Relaxed structures from a DFT study of Hf on Te's site in free-standing monolayer 2H-MoTe2

They can include metastable forms and reference structures, such as a clean host or a free molecule. Learned potentials proposed many of the starting structures, and made any amorphous part.

A slab (HfMo81Te161, charge -2), relaxed in r2SCAN+rVV10:
243
Lattice="31.8562 0 0 -15.9281 27.5883 0 0 0 20" pbc="T T F"
Te 13.958 26.437 8.029
Te 1.804 5.237 8.132
Te 3.663 2.042 8.188
Te 28.318 2.008 8.231
Te -1.737 5.09 8.242
Te -14.058 26.573 8.233
Te 7.123 2.048 8.347
Te 24.771 2.025 8.319
Te 5.314 5.135 8.339
Te 8.87 5.113 8.345
Te -3.524 8.164 8.324
Te 0.007 8.19 8.334
Te 7.094 8.194 8.333
Te 3.562 8.251 8.279
Te -1.771 11.252 8.337
Te 1.767 11.277 8.32
Te 5.315 11.272 8.34
Te 8.857 11.251 8.349
Te 3.53 14.324 8.344
Te 7.073 14.315 8.347
Te 8.827 17.361 8.343
Te 12.38 17.368 8.343
Te 7.038 20.418 8.34
Te 10.573 20.407 8.334
Te 14.143 20.436 8.32
Te 17.7 20.455 8.333
Te 12.286 23.427 8.255
Te -12.379 23.506 8.317
Te 8.779 23.468 8.309
Te 15.885 23.551 8.344
Te 7.039 26.547 8.33
Te 10.562 26.535 8.333
Te -10.552 26.558 8.313
Te 10.64 2.043 8.377
Te 14.171 2.041 8.382
Te 17.705 2.04 8.38
Te 21.243 2.035 8.376
Te 12.406 5.108 8.376
Te 15.945 5.106 8.385
Te 19.486 5.103 8.378
Te 23.031 5.095 8.36
Te 26.595 5.071 8.372
Te 10.634 8.178 8.365
Te 14.175 8.174 8.375
Te 17.717 8.17 8.381
Te 21.26 8.163 8.383
Te 24.801 8.154 8.361
Te -5.299 11.227 8.373
Te 12.4 11.242 8.364
Te 15.943 11.239 8.376
Te 19.484 11.235 8.378
Te 23.022 11.228 8.375
Te -7.075 14.3 8.376
Te -3.544 14.308 8.365
Te -0.01 14.319 8.357
Te 10.619 14.308 8.357
Te 14.166 14.307 8.36
Te 17.709 14.306 8.368
Te 21.247 14.303 8.379
Te -8.845 17.371 8.375
Te -5.312 17.37 8.378
Te -1.782 17.375 8.368
Te 1.751 17.376 8.358
Te 5.287 17.37 8.354
Te 15.932 17.378 8.357
Te 19.473 17.377 8.364
Te -10.615 20.442 8.365
Te -7.076 20.436 8.374
Te -3.545 20.436 8.378
Te -0.017 20.435 8.372
Te 3.51 20.43 8.357
Te -8.836 23.501 8.366
Te -5.302 23.498 8.377
Te -1.776 23.498 8.379
Te 1.748 23.496 8.369
Te 5.27 23.487 8.356
Te -7.046 26.563 8.361
Te -3.527 26.563 8.381
Te -0.003 26.563 8.382
Te 3.521 26.559 8.365
Te 0.101 1.925 8.49
Mo 2.033 3.274 9.937
Mo 15.717 27.149 9.879
Mo 30.034 3.061 10.039
Mo 13.96 24.545 10.043
Mo 12.44 27.551 10.031
Mo 3.648 0.072 10.069
Mo 26.578 2.964 10.105
Mo 5.312 3.05 10.099
Mo -3.441 6.125 10.108
Mo 0.045 6.075 10.054
Mo 24.801 6.112 10.149
Mo 3.495 6.229 10.062
Mo 7.104 6.155 10.121
Mo -1.78 9.209 10.121
Mo 1.806 9.236 10.1
Mo 5.313 9.222 10.118
Mo 8.853 9.213 10.142
Mo -0.001 12.267 10.136
Mo 3.53 12.284 10.131
Mo 7.085 12.278 10.14
Mo 1.765 15.335 10.149
Mo 5.3 15.328 10.145
Mo 8.838 15.33 10.144
Mo 12.39 15.333 10.146
Mo 7.061 18.385 10.143
Mo 10.596 18.374 10.134
Mo 14.143 18.403 10.131
Mo 17.701 18.416 10.143
Mo 5.282 21.44 10.147
Mo 8.8 21.444 10.126
Mo 12.349 21.44 10.108
Mo -12.395 21.478 10.137
Mo 15.909 21.459 10.103
Mo 10.564 24.444 10.09
Mo -10.623 24.534 10.132
Mo 7.051 24.508 10.133
Mo -14.117 24.582 10.078
Mo -8.82 27.581 10.139
Mo 8.792 27.583 10.118
Mo 14.164 -0.001 10.178
Mo 8.868 3.083 10.153
Mo 12.406 3.067 10.172
Mo 15.94 3.06 10.177
Mo 19.476 3.06 10.17
Mo 23.039 3.051 10.15
Mo 10.626 6.132 10.157
Mo 14.172 6.134 10.172
Mo 17.719 6.128 10.175
Mo 21.265 6.111 10.168
Mo -5.279 9.165 10.15
Mo 12.402 9.202 10.16
Mo 15.943 9.195 10.17
Mo 19.486 9.192 10.173
Mo 23.04 9.183 10.167
Mo -7.069 12.254 10.167
Mo -3.523 12.263 10.153
Mo 10.623 12.266 10.15
Mo 14.166 12.268 10.159
Mo 17.712 12.265 10.167
Mo 21.253 12.255 10.171
Mo -8.841 15.328 10.17
Mo -5.306 15.323 10.168
Mo -1.777 15.332 10.158
Mo 15.933 15.332 10.153
Mo 19.472 15.334 10.163
Mo -10.618 18.397 10.161
Mo -7.079 18.394 10.17
Mo -3.543 18.392 10.17
Mo -0.011 18.39 10.163
Mo 3.52 18.391 10.153
Mo -8.846 21.46 10.161
Mo -5.31 21.456 10.173
Mo -1.777 21.456 10.173
Mo 1.755 21.452 10.163
Mo -7.066 24.527 10.163
Mo -3.536 24.519 10.176
Mo -0.008 24.516 10.173
Mo 3.516 24.516 10.16
Mo -5.294 27.585 10.17
Mo 1.77 27.583 10.172
Mo 5.3 27.562 10.154
Hf 0.339 1.724 11.37
Te 5.272 5.139 11.849
Te 0.025 8.137 11.847
Te 15.863 23.581 11.805
Te 10.633 26.546 11.825
Te -14.19 26.702 11.806
Te 21.264 2.028 11.942
Te 24.818 2.01 11.934
Te 28.428 1.967 11.889
Te 3.494 2.069 11.897
Te 7.066 2.057 11.92
Te -1.663 5.009 11.889
Te 26.631 5.047 11.874
Te 1.786 5.109 11.878
Te 8.837 5.124 11.943
Te -3.492 8.132 11.933
Te 3.539 8.201 11.91
Te 7.071 8.186 11.921
Te 10.616 8.183 11.941
Te -5.285 11.214 11.941
Te -1.754 11.225 11.936
Te 1.771 11.241 11.924
Te 8.847 11.248 11.939
Te 12.391 11.249 11.949
Te 5.305 11.252 11.92
Te -0.001 14.299 11.939
Te 3.533 14.307 11.939
Te 7.073 14.31 11.94
Te 10.617 14.314 11.937
Te 14.16 14.319 11.946
Te 5.297 17.367 11.94
Te 8.835 17.369 11.938
Te 12.383 17.384 11.931
Te 15.921 17.396 11.928
Te 19.457 17.391 11.947
Te 7.058 20.425 11.938
Te 10.591 20.429 11.911
Te -10.638 20.457 11.942
Te 14.144 20.464 11.908
Te 17.672 20.48 11.922
Te -12.425 23.546 11.919
Te -8.867 23.518 11.939
Te 5.296 23.488 11.937
Te 8.819 23.484 11.923
Te 12.328 23.479 11.908
Te 7.077 26.544 11.939
Te 14.108 26.544 11.909
Te -10.618 26.587 11.918
Te 14.166 2.045 11.971
Te 17.712 2.038 11.967
Te 10.619 2.051 11.955
Te 12.391 5.116 11.959
Te 15.942 5.109 11.965
Te 19.494 5.1 11.965
Te 23.052 5.085 11.953
Te 24.819 8.142 11.951
Te 14.166 8.18 11.961
Te 17.715 8.173 11.965
Te 21.267 8.16 11.956
Te 15.936 11.247 11.956
Te 19.481 11.239 11.963
Te 23.027 11.226 11.962
Te -7.072 14.297 11.961
Te -3.534 14.296 11.955
Te 17.7 14.317 11.954
Te 21.241 14.308 11.958
Te -8.854 17.376 11.96
Te -5.312 17.367 11.962
Te -1.774 17.366 11.96
Te 1.761 17.366 11.952
Te -7.088 20.441 11.963
Te -3.546 20.433 11.967
Te -0.008 20.429 11.961
Te 3.526 20.427 11.952
Te -5.314 23.502 11.966
Te -1.774 23.496 11.97
Te 1.762 23.492 11.962
Te -7.078 26.573 11.956
Te -3.536 26.566 11.969
Te 0.003 26.562 11.968
Te 3.54 26.555 11.96
